Relaxed structures from a DFT study of a neutral Al atom on Si's site in H-covered Si(110)

They can include metastable forms, forms that only their symmetry keeps from distorting, and reference structures, such as a clean host or a free molecule. Many lattices were held, and may come from another functional. Learned potentials proposed many of the starting structures, and made any amorphous part.

A slab (1 Al, 24 H and 107 Si atoms, net moment 1 μB), relaxed in r2SCAN+rVV10 with the first 24 atoms held:
132
Lattice="11.5311 0 0 0 10.8716 0 0 0 30" pbc="T T F"
H 0 0.499 6
H 3.844 0.499 6
H 7.687 0.499 6
H 1.922 3.578 6
H 5.766 3.578 6
H 9.609 3.578 6
H 0 5.934 6
H 3.844 5.934 6
H 7.687 5.934 6
H 1.922 9.014 6
H 5.766 9.014 6
H 9.609 9.014 6
Si 0 1.359 7.217
Si 3.844 1.359 7.217
Si 7.687 1.359 7.217
Si 1.922 2.718 7.217
Si 5.766 2.718 7.217
Si 9.609 2.718 7.217
Si 0 6.795 7.217
Si 3.844 6.795 7.217
Si 7.687 6.795 7.217
Si 1.922 8.154 7.217
Si 5.766 8.154 7.217
Si 9.609 8.154 7.217
Si 0 -0.001 9.128
Si 3.844 -0.001 9.129
Si 7.687 -0.001 9.129
Si 1.922 4.078 9.128
Si 5.765 4.077 9.129
Si 9.609 4.078 9.128
Si 0 5.435 9.128
Si 3.844 5.435 9.128
Si 7.687 5.435 9.128
Si 1.922 9.514 9.128
Si 5.765 9.513 9.128
Si 9.609 9.514 9.128
Si 0 1.359 11.046
Si 3.844 1.359 11.047
Si 7.687 1.359 11.047
Si 1.921 2.718 11.045
Si 5.765 2.718 11.048
Si 9.609 2.718 11.045
Si 0 6.794 11.047
Si 3.844 6.795 11.045
Si 7.687 6.795 11.045
Si 1.921 8.153 11.045
Si 5.765 8.154 11.046
Si 9.609 8.154 11.045
Si -0.001 0.001 12.966
Si 3.843 0.002 12.969
Si 7.687 0.002 12.968
Si 1.922 4.075 12.966
Si 5.765 4.075 12.969
Si 9.608 4.075 12.966
Si 0 5.436 12.968
Si 3.844 5.436 12.966
Si 7.687 5.436 12.966
Si 1.922 9.512 12.965
Si 5.765 9.513 12.966
Si 9.608 9.512 12.965
Si 0 1.358 14.887
Si 3.845 1.357 14.893
Si 7.686 1.357 14.893
Si 1.923 2.719 14.888
Si 5.765 2.721 14.895
Si 9.608 2.719 14.888
Si 0 6.794 14.888
Si 3.845 6.793 14.886
Si 7.686 6.794 14.886
Si 1.922 8.155 14.887
Si 5.765 8.156 14.889
Si 9.608 8.155 14.887
Si -0.001 0.002 16.808
Si 3.845 0.004 16.82
Si 7.685 0.004 16.82
Si 1.924 4.075 16.81
Si 5.765 4.069 16.822
Si 9.606 4.075 16.81
Si 0 5.433 16.807
Si 3.846 5.437 16.807
Si 7.684 5.437 16.807
Si 1.921 9.512 16.807
Si 5.765 9.512 16.81
Si 9.609 9.512 16.807
Si 0 1.36 18.726
Si 3.853 1.36 18.744
Si 7.678 1.36 18.744
Si 1.927 2.717 18.73
Si 9.604 2.717 18.73
Si 0 6.782 18.732
Si 3.843 6.793 18.728
Si 7.688 6.793 18.728
Si 1.919 8.151 18.725
Si 5.766 8.158 18.734
Si 9.612 8.151 18.725
Si 5.765 2.741 18.766
Si 0 0.001 20.641
Si 0 5.417 20.648
Si 3.865 5.431 20.64
Si 7.666 5.431 20.64
Si 1.924 9.508 20.639
Si 9.607 9.508 20.639
Si 3.841 0.016 20.673
Si 7.691 0.016 20.673
Si 5.766 4.041 20.723
Si 1.936 4.068 20.651
Si 9.595 4.068 20.651
Si 5.766 9.516 20.652
Si 0 1.368 22.543
Si 0 6.794 22.545
Si 3.843 6.8 22.548
Si 7.688 6.8 22.548
Si 1.919 8.138 22.544
Si 9.612 8.139 22.544
Si 3.811 1.293 22.634
Si 7.72 1.293 22.634
Si 1.931 2.693 22.552
Si 9.6 2.693 22.552
Si 5.766 8.143 22.557
Al 5.766 2.79 22.861
H 3.567 0.318 23.744
H 7.964 0.318 23.744
H 0.001 0.488 23.751
H 1.897 3.578 23.755
H 9.635 3.578 23.755
H 0 5.93 23.764
H 3.831 5.931 23.762
H 7.7 5.931 23.761
H 1.902 9.005 23.76
H 5.766 9.018 23.768
H 9.629 9.005 23.76
H 5.766 3.743 24.141

A slab (1 Al, 24 H and 107 Si atoms, net moment 1 μB), relaxed in r2SCAN+rVV10 with the first 24 atoms held:
132
Lattice="11.5311 0 0 0 10.8716 0 0 0 30" pbc="T T F"
H 0 0.499 6
H 3.844 0.499 6
H 7.687 0.499 6
H 1.922 3.578 6
H 5.766 3.578 6
H 9.609 3.578 6
H 0 5.934 6
H 3.844 5.934 6
H 7.687 5.934 6
H 1.922 9.014 6
H 5.766 9.014 6
H 9.609 9.014 6
Si 0 1.359 7.217
Si 3.844 1.359 7.217
Si 7.687 1.359 7.217
Si 1.922 2.718 7.217
Si 5.766 2.718 7.217
Si 9.609 2.718 7.217
Si 0 6.795 7.217
Si 3.844 6.795 7.217
Si 7.687 6.795 7.217
Si 1.922 8.154 7.217
Si 5.766 8.154 7.217
Si 9.609 8.154 7.217
Si 0 -0.001 9.128
Si 1.921 4.078 9.129
Si 5.765 4.078 9.127
Si 9.609 4.078 9.129
Si 0 5.435 9.128
Si 3.844 5.435 9.129
Si 7.687 5.435 9.129
Si 1.922 9.513 9.128
Si 5.766 9.513 9.129
Si 9.61 9.513 9.128
Si 3.844 10.87 9.128
Si 7.688 10.87 9.128
Si 0 1.358 11.047
Si 3.845 1.358 11.046
Si 7.687 1.358 11.046
Si 1.922 2.717 11.045
Si 5.766 2.718 11.043
Si 9.609 2.717 11.046
Si 0.001 6.793 11.047
Si 3.844 6.794 11.048
Si 7.688 6.795 11.048
Si 1.922 8.153 11.044
Si 5.766 8.154 11.047
Si 9.61 8.153 11.044
Si 3.844 0.001 12.966
Si 7.688 0 12.966
Si 1.924 4.074 12.967
Si 5.766 4.074 12.964
Si 9.607 4.074 12.968
Si 0 5.432 12.967
Si 3.845 5.437 12.969
Si 7.687 5.437 12.969
Si 1.922 9.51 12.966
Si 5.765 9.511 12.969
Si 9.609 9.509 12.966
Si 0 10.87 12.966
Si 0 1.361 14.884
Si 3.846 1.356 14.89
Si 7.685 1.355 14.89
Si 1.924 2.719 14.89
Si 5.766 2.723 14.886
Si 9.606 2.719 14.89
Si 0 6.787 14.889
Si 3.845 6.79 14.897
Si 7.685 6.79 14.897
Si 1.92 8.149 14.885
Si 9.611 8.149 14.885
Si 5.765 8.154 14.891
Si 0 0.012 16.807
Si 1.927 4.074 16.813
Si 5.766 4.055 16.823
Si 9.605 4.074 16.813
Si 0.001 5.431 16.812
Si 3.85 5.433 16.821
Si 7.682 5.433 16.821
Si 1.912 9.509 16.803
Si 5.766 9.507 16.817
Si 9.62 9.509 16.802
Si 3.838 10.864 16.807
Si 7.694 10.863 16.807
Si 3.852 1.35 18.723
Si 7.681 1.35 18.723
Si 0 1.373 18.728
Si 1.933 2.724 18.739
Si 5.766 2.709 18.741
Si 9.599 2.725 18.739
Si 0 6.779 18.738
Si 3.835 6.79 18.745
Si 7.696 6.79 18.745
Si 5.766 8.147 18.734
Si 1.915 8.157 18.723
Si 9.617 8.157 18.722
Si 0 0.012 20.64
Si 3.845 0.001 20.647
Si 7.687 0 20.646
Si 1.918 9.516 20.638
Si 5.766 9.508 20.646
Si 9.614 9.515 20.638
Si 1.931 4.077 20.666
Si 9.6 4.079 20.665
Si 0.001 5.421 20.661
Si 3.807 5.481 20.68
Si 7.723 5.482 20.681
Al 5.766 4.022 20.801
Si 3.825 1.279 22.617
Si 7.708 1.279 22.616
Si 0 1.373 22.552
Si 1.941 2.687 22.561
Si 9.59 2.688 22.56
Si 0 6.812 22.554
Si 3.817 6.848 22.577
Si 7.714 6.849 22.578
Si 1.899 8.188 22.572
Si 5.765 8.162 22.568
Si 9.633 8.188 22.572
Si 5.766 2.574 22.767
H 3.637 0.324 23.753
H 7.897 0.324 23.752
H -0.001 0.487 23.756
H 1.929 3.558 23.776
H 9.602 3.558 23.776
H 0 5.951 23.776
H 3.814 5.972 23.788
H 7.717 5.972 23.789
H 1.835 9.085 23.764
H 5.764 9.062 23.762
H 9.698 9.086 23.764
H 5.767 3.265 24.094

A slab (1 Al, 24 H and 107 Si atoms, net moment 1 μB), relaxed in r2SCAN+rVV10 with the first 24 atoms held:
132
Lattice="11.5311 0 0 0 10.8716 0 0 0 30" pbc="T T F"
H 0 0.499 6
H 3.844 0.499 6
H 7.687 0.499 6
H 1.922 3.578 6
H 5.766 3.578 6
H 9.609 3.578 6
H 0 5.934 6
H 3.844 5.934 6
H 7.687 5.934 6
H 1.922 9.014 6
H 5.766 9.014 6
H 9.609 9.014 6
Si 0 1.359 7.217
Si 3.844 1.359 7.217
Si 7.687 1.359 7.217
Si 1.922 2.718 7.217
Si 5.766 2.718 7.217
Si 9.609 2.718 7.217
Si 0 6.795 7.217
Si 3.844 6.795 7.217
Si 7.687 6.795 7.217
Si 1.922 8.154 7.217
Si 5.766 8.154 7.217
Si 9.609 8.154 7.217
Si 0 0 9.129
Si 1.922 4.078 9.129
Si 5.765 4.079 9.123
Si 9.608 4.078 9.129
Si 0 5.435 9.129
Si 3.843 5.436 9.129
Si 7.687 5.436 9.129
Si 1.922 9.513 9.128
Si 5.766 9.512 9.13
Si 9.61 9.513 9.128
Si 3.844 10.87 9.129
Si 7.688 10.87 9.129
Si 0 1.363 11.045
Si 3.845 1.358 11.046
Si 7.686 1.358 11.046
Si 1.924 2.718 11.046
Si 5.766 2.719 11.035
Si 9.607 2.718 11.046
Si 0.001 6.794 11.048
Si 3.843 6.795 11.048
Si 7.688 6.795 11.048
Si 1.921 8.155 11.046
Si 9.611 8.155 11.047
Si 5.766 8.155 11.05
Si 0.001 0.008 12.967
Si 3.844 0.004 12.972
Si 7.688 0.004 12.972
Si 1.925 4.072 12.97
Si 5.766 4.072 12.951
Si 9.607 4.072 12.969
Si 0.001 5.428 12.964
Si 3.845 5.437 12.97
Si 7.687 5.437 12.97
Si 1.919 9.516 12.965
Si 5.766 9.513 12.972
Si 9.613 9.517 12.965
Si 0.001 1.358 14.894
Si 3.848 1.359 14.897
Si 7.684 1.358 14.897
Si 1.925 2.719 14.895
Si 5.766 2.735 14.879
Si 9.607 2.718 14.895
Si 0 6.778 14.887
Si 3.836 6.803 14.888
Si 7.696 6.804 14.887
Si 1.909 8.153 14.881
Si 5.766 8.157 14.896
Si 9.622 8.153 14.88
Si 0.001 0.002 16.819
Si 1.93 4.075 16.819
Si 5.766 4.102 16.775
Si 9.602 4.074 16.819
Si 0 5.43 16.817
Si 3.847 5.45 16.806
Si 7.686 5.45 16.806
Si 1.915 9.494 16.808
Si 5.766 9.511 16.82
Si 9.617 9.494 16.808
Si 3.831 10.863 16.816
Si 7.701 10.862 16.815
Si 3.798 1.315 18.739
Si 7.733 1.315 18.738
Si 0 1.369 18.736
Si 1.925 2.715 18.741
Si 9.607 2.715 18.741
Si 0 6.786 18.741
Si 7.681 6.783 18.749
Si 1.925 8.15 18.744
Si 9.606 8.15 18.744
Si 5.765 8.155 18.743
Al 5.766 2.741 18.78
Si 3.85 6.783 18.75
Si 0.001 0.004 20.651
Si 1.933 4.078 20.661
Si 9.599 4.078 20.66
Si 0 5.426 20.66
Si 3.846 5.458 20.701
Si 7.686 5.459 20.699
Si 1.911 9.498 20.673
Si 5.766 9.517 20.658
Si 9.621 9.498 20.673
Si 3.829 10.862 20.662
Si 7.703 10.862 20.661
Si 5.766 4.112 20.772
Si 0.001 1.37 22.56
Si 3.847 1.363 22.57
Si 7.685 1.362 22.57
Si 1.926 2.705 22.566
Si 5.767 2.716 22.648
Si 9.606 2.705 22.565
Si 0 6.779 22.579
Si 3.829 6.839 22.595
Si 7.702 6.838 22.594
Si 1.896 8.154 22.595
Si 5.766 8.165 22.576
Si 9.636 8.154 22.595
H 0 0.495 23.772
H 3.814 0.483 23.779
H 7.718 0.482 23.779
H 1.918 3.577 23.78
H 9.614 3.576 23.78
H 0 5.897 23.785
H 3.84 5.961 23.805
H 7.691 5.96 23.804
H 1.854 9.044 23.794
H 9.677 9.044 23.794
H 5.766 9.055 23.777
H 5.767 3.451 23.95

A slab (1 Al, 24 H and 107 Si atoms, net moment 1 μB), relaxed in r2SCAN+rVV10 with the first 24 atoms held:
132
Lattice="11.5311 0 0 0 10.8716 0 0 0 30" pbc="T T F"
H 0 0.499 6
H 3.844 0.499 6
H 7.687 0.499 6
H 1.922 3.578 6
H 5.766 3.578 6
H 9.609 3.578 6
H 0 5.934 6
H 3.844 5.934 6
H 7.687 5.934 6
H 1.922 9.014 6
H 5.766 9.014 6
H 9.609 9.014 6
Si 0 1.359 7.217
Si 3.844 1.359 7.217
Si 7.687 1.359 7.217
Si 1.922 2.718 7.217
Si 5.766 2.718 7.217
Si 9.609 2.718 7.217
Si 0 6.795 7.217
Si 3.844 6.795 7.217
Si 7.687 6.795 7.217
Si 1.922 8.154 7.217
Si 5.766 8.154 7.217
Si 9.609 8.154 7.217
Si 0 0 9.13
Si 3.843 -0.001 9.13
Si 7.689 0 9.13
Si 1.924 4.078 9.129
Si 5.765 4.079 9.119
Si 9.607 4.078 9.129
Si 0 5.432 9.127
Si 3.844 5.437 9.13
Si 7.686 5.437 9.13
Si 1.921 9.513 9.13
Si 5.766 9.513 9.131
Si 9.61 9.512 9.13
Si 0 1.368 11.044
Si 3.845 1.359 11.049
Si 7.686 1.359 11.049
Si 1.925 2.722 11.049
Si 5.766 2.724 11.03
Si 9.607 2.723 11.049
Si 0 6.786 11.047
Si 1.918 8.148 11.045
Si 9.613 8.148 11.045
Si 3.844 6.792 11.053
Si 7.687 6.792 11.053
Si 5.765 8.154 11.052
Si 0 0.017 12.966
Si 1.925 4.076 12.975
Si 5.766 4.061 12.954
Si 9.607 4.076 12.975
Si 0.001 5.436 12.975
Si 3.848 5.437 12.977
Si 7.684 5.437 12.977
Si 1.909 9.513 12.959
Si 5.766 9.511 12.975
Si 9.623 9.514 12.959
Si 3.834 10.863 12.966
Si 7.697 10.864 12.966
Si 5.766 2.692 14.847
Si 3.846 1.346 14.883
Si 7.686 1.346 14.883
Si 0.001 1.365 14.897
Si 1.93 2.722 14.9
Si 9.602 2.722 14.901
Si 0.001 6.794 14.899
Si 3.83 6.806 14.895
Si 7.702 6.806 14.895
Si 1.914 8.173 14.887
Si 5.766 8.155 14.898
Si 9.618 8.174 14.887
Si 0.001 0.009 16.823
Si 3.85 0.011 16.825
Si 7.683 0.011 16.825
Si 1.921 4.085 16.822
Al 5.766 4.068 16.835
Si 9.612 4.085 16.822
Si 0.001 5.432 16.821
Si 3.796 5.482 16.82
Si 7.737 5.483 16.82
Si 1.925 9.516 16.825
Si 5.767 9.51 16.822
Si 9.608 9.516 16.825
Si 0.001 1.364 18.748
Si 1.932 2.718 18.742
Si 9.601 2.718 18.742
Si 0.001 6.794 18.742
Si 3.831 6.805 18.748
Si 7.701 6.805 18.748
Si 5.766 8.154 18.745
Si 3.847 1.344 18.77
Si 7.685 1.344 18.769
Si 5.766 2.69 18.819
Si 1.915 8.172 18.761
Si 9.618 8.172 18.762
Si 0.001 0.016 20.678
Si 1.927 4.076 20.661
Si 5.766 4.059 20.716
Si 9.606 4.077 20.661
Si 0.001 5.43 20.658
Si 3.85 5.433 20.663
Si 7.683 5.433 20.663
Si 1.907 9.511 20.689
Si 5.767 9.51 20.666
Si 9.626 9.511 20.689
Si 3.833 10.858 20.682
Si 7.7 10.859 20.682
Si 0.001 1.386 22.583
Si 3.843 1.364 22.587
Si 7.69 1.364 22.587
Si 1.928 2.717 22.576
Si 5.766 2.707 22.632
Si 9.605 2.718 22.576
Si 0.001 6.778 22.579
Si 3.844 6.799 22.573
Si 7.689 6.798 22.573
Si 1.914 8.128 22.587
Si 5.767 8.14 22.572
Si 9.619 8.128 22.586
H 0.001 0.51 23.795
H 3.817 0.493 23.802
H 7.715 0.493 23.801
H 1.933 3.596 23.785
H 9.601 3.596 23.785
H 0.001 5.894 23.785
H 3.85 5.926 23.787
H 7.684 5.926 23.787
H 1.91 8.994 23.805
H 5.767 9.013 23.786
H 9.623 8.994 23.805
H 5.766 3.521 23.886

A slab (1 Al, 24 H and 107 Si atoms, net moment 1 μB), relaxed in r2SCAN+rVV10 with the first 24 atoms held:
132
Lattice="11.5311 0 0 0 10.8716 0 0 0 30" pbc="T T F"
H 0 0.499 6
H 3.844 0.499 6
H 7.687 0.499 6
H 1.922 3.578 6
H 5.766 3.578 6
H 9.609 3.578 6
H 0 5.934 6
H 3.844 5.934 6
H 7.687 5.934 6
H 1.922 9.014 6
H 5.766 9.014 6
H 9.609 9.014 6
Si 0 1.359 7.217
Si 3.844 1.359 7.217
Si 7.687 1.359 7.217
Si 1.922 2.718 7.217
Si 5.766 2.718 7.217
Si 9.609 2.718 7.217
Si 0 6.795 7.217
Si 3.844 6.795 7.217
Si 7.687 6.795 7.217
Si 1.922 8.154 7.217
Si 5.766 8.154 7.217
Si 9.609 8.154 7.217
Si 0.001 0.012 9.131
Si 1.924 4.078 9.132
Si 5.765 4.066 9.121
Si 9.607 4.079 9.132
Si 0 5.437 9.133
Si 3.846 5.437 9.135
Si 7.684 5.437 9.134
Si 1.911 9.516 9.124
Si 5.766 9.513 9.132
Si 9.621 9.515 9.123
Si 3.834 10.863 9.126
Si 7.698 10.863 9.126
Si 7.685 1.35 11.036
Si 3.847 1.35 11.036
Si 5.766 2.695 11.01
Si 1.914 8.172 11.045
Si 9.618 8.172 11.046
Si 0 1.37 11.054
Si 1.93 2.724 11.056
Si 9.602 2.724 11.056
Si 0 6.794 11.056
Si 3.83 6.807 11.051
Si 7.702 6.807 11.052
Si 5.766 8.156 11.053
Si 0.001 0.012 12.979
Si 3.849 0.014 12.977
Si 7.684 0.014 12.977
Si 1.922 4.087 12.979
Al 5.767 4.072 12.989
Si 9.611 4.087 12.979
Si 0.001 5.433 12.98
Si 3.796 5.486 12.98
Si 7.737 5.485 12.98
Si 1.924 9.519 12.979
Si 5.766 9.514 12.976
Si 9.608 9.518 12.979
Si 3.846 1.347 14.921
Si 7.687 1.348 14.922
Si 0.001 1.367 14.905
Si 1.931 2.724 14.901
Si 9.603 2.724 14.902
Si 0.001 6.796 14.902
Si 3.83 6.809 14.905
Si 7.702 6.809 14.906
Si 1.915 8.176 14.916
Si 5.766 8.158 14.9
Si 9.618 8.176 14.917
Si 5.766 2.693 14.971
Si 0.001 0.018 16.836
Si 1.925 4.078 16.826
Si 9.607 4.079 16.826
Si 0.001 5.438 16.827
Si 3.848 5.438 16.825
Si 7.683 5.438 16.825
Si 1.91 9.515 16.845
Si 5.766 9.511 16.826
Si 9.623 9.515 16.845
Si 3.835 10.865 16.838
Si 7.698 10.865 16.838
Si 5.766 4.062 16.862
Si 5.766 8.153 18.748
Si 0 1.37 18.758
Si 3.846 1.36 18.755
Si 7.686 1.361 18.755
Si 1.926 2.724 18.753
Si 5.766 2.727 18.788
Si 9.606 2.725 18.752
Si 0 6.786 18.756
Si 3.845 6.791 18.75
Si 7.687 6.791 18.751
Si 1.919 8.149 18.759
Si 9.613 8.149 18.759
Si 0.001 0.003 20.672
Si 3.843 0 20.673
Si 7.689 0 20.673
Si 1.925 4.077 20.676
Si 5.766 4.076 20.707
Si 9.607 4.077 20.675
Si 0 5.431 20.677
Si 3.845 5.439 20.678
Si 7.686 5.439 20.678
Si 1.921 9.513 20.675
Si 5.766 9.513 20.667
Si 9.611 9.513 20.675
Si 0 1.368 22.582
Si 3.844 1.362 22.587
Si 7.688 1.363 22.587
Si 1.924 2.707 22.583
Si 5.765 2.704 22.61
Si 9.608 2.707 22.582
Si 0.001 6.802 22.583
Si 3.844 6.809 22.584
Si 7.688 6.81 22.584
Si 1.92 8.147 22.585
Si 9.612 8.147 22.585
Si 5.766 8.15 22.58
H 0 0.496 23.796
H 3.833 0.486 23.798
H 7.698 0.487 23.798
H 1.923 3.579 23.797
H 5.765 3.552 23.841
H 9.609 3.579 23.796
H 0.001 5.931 23.798
H 3.846 5.938 23.798
H 7.686 5.938 23.798
H 1.917 9.018 23.8
H 5.766 9.026 23.791
H 9.616 9.018 23.8

A slab (1 Al, 23 H and 107 Si atoms), relaxed in r2SCAN+rVV10 with the first 24 atoms held:
131
Lattice="11.5311 0 0 0 10.8716 0 0 0 30" pbc="T T F"
H 0 0.499 6
H 3.844 0.499 6
H 7.687 0.499 6
H 1.922 3.578 6
H 5.766 3.578 6
H 9.609 3.578 6
H 0 5.934 6
H 3.844 5.934 6
H 7.687 5.934 6
H 1.922 9.014 6
H 5.766 9.014 6
H 9.609 9.014 6
Si 0 1.359 7.217
Si 3.844 1.359 7.217
Si 7.687 1.359 7.217
Si 1.922 2.718 7.217
Si 5.766 2.718 7.217
Si 9.609 2.718 7.217
Si 0 6.795 7.217
Si 3.844 6.795 7.217
Si 7.687 6.795 7.217
Si 1.922 8.154 7.217
Si 5.766 8.154 7.217
Si 9.609 8.154 7.217
Si 3.844 -0.001 9.129
Si 7.688 -0.001 9.129
Si 1.922 4.078 9.128
Si 5.766 4.077 9.128
Si 9.609 4.078 9.128
Si 0 5.434 9.128
Si 3.844 5.434 9.128
Si 7.687 5.434 9.128
Si 1.922 9.514 9.127
Si 5.766 9.513 9.129
Si 9.609 9.514 9.127
Si 0 10.87 9.128
Si 0 1.36 11.044
Si 3.844 1.359 11.047
Si 7.688 1.359 11.047
Si 1.922 2.717 11.044
Si 5.766 2.717 11.045
Si 9.609 2.717 11.045
Si 0 6.795 11.045
Si 3.844 6.795 11.044
Si 7.687 6.795 11.044
Si 1.922 8.152 11.043
Si 5.765 8.153 11.046
Si 9.609 8.153 11.043
Si 0 -0.001 12.963
Si 1.922 4.077 12.964
Si 5.765 4.076 12.963
Si 9.608 4.077 12.964
Si 0 5.435 12.964
Si 3.844 5.436 12.964
Si 7.687 5.436 12.963
Si 1.922 9.511 12.963
Si 5.765 9.511 12.967
Si 9.609 9.512 12.963
Si 3.843 10.87 12.968
Si 7.687 10.87 12.968
Si 3.844 1.357 14.89
Si 7.685 1.357 14.89
Si 11.53 1.361 14.881
Si 1.923 2.716 14.882
Si 5.764 2.715 14.882
Si 9.606 2.716 14.882
Si 0 6.793 14.885
Si 3.844 6.795 14.884
Si 7.686 6.794 14.884
Si 1.921 8.153 14.883
Si 5.765 8.154 14.889
Si 9.609 8.153 14.882
Si -0.001 0.002 16.799
Si 3.844 0.002 16.817
Si 7.686 0.002 16.816
Si 1.924 4.071 16.803
Si 5.765 4.073 16.799
Si 9.606 4.071 16.803
Si 0 5.424 16.798
Si 3.844 5.434 16.802
Si 7.686 5.434 16.802
Si 1.919 9.515 16.801
Si 5.765 9.514 16.81
Si 9.61 9.514 16.801
Si -0.001 1.353 18.723
Si 3.846 1.36 18.744
Si 7.684 1.361 18.743
Si 1.921 2.712 18.724
Si 5.765 2.727 18.73
Si 9.609 2.712 18.724
Si -0.001 6.776 18.717
Si 3.839 6.802 18.716
Si 7.69 6.801 18.716
Si 1.912 8.144 18.709
Si 9.617 8.143 18.708
Si 5.764 8.16 18.734
Si 1.926 4.066 20.642
Si 5.765 4.12 20.642
Si 9.603 4.067 20.642
Si -0.001 5.418 20.639
Si 3.833 5.445 20.629
Si 7.696 5.445 20.63
Si 1.912 9.489 20.631
Si 9.618 9.489 20.63
Si -0.001 10.859 20.639
Si 5.765 9.523 20.657
Si 3.822 10.862 20.661
Si 7.707 10.861 20.659
Al 5.764 2.427 22.368
Si -0.001 1.361 22.542
Si 3.842 6.801 22.543
Si 7.688 6.801 22.543
Si 11.53 6.783 22.548
Si 1.914 8.131 22.549
Si 9.616 8.132 22.549
Si 1.89 2.702 22.553
Si 9.638 2.702 22.552
Si 5.765 8.142 22.555
Si 3.707 1.263 22.655
Si 7.822 1.261 22.652
H 3.855 5.908 23.746
H 7.675 5.909 23.746
H 3.576 0.308 23.795
H 7.954 0.306 23.793
H -0.001 0.497 23.762
H 1.874 3.575 23.767
H 9.654 3.573 23.767
H 11.53 5.912 23.763
H 1.901 9.005 23.761
H 5.765 9.004 23.777
H 9.629 9.006 23.76
